Relaxed structures from a DFT study of CoF2 (P42/mnm)

They can include metastable forms and reference structures, such as a clean host or a free molecule. Learned potentials proposed many of the starting structures, and made any amorphous part.

A crystal (CoF2, net moment 6 μB), relaxed in rev-vdW-DF2:
{"group": "P4_2/mnm", "cell": {"a": 4.66, "c": 3.228}, "sites": [["Co", "2a", 0, 0, 0], ["F", "4f", 0.1968, 0.8032, 0.5]]}

A crystal (CoF2), relaxed in rev-vdW-DF2:
{"group": "P4_2/mnm", "cell": {"a": 4.683, "c": 3.2}, "sites": [["Co", "2a", 0, 0, 0], ["F", "4f", 0.1973, 0.8027, 0.5]]}
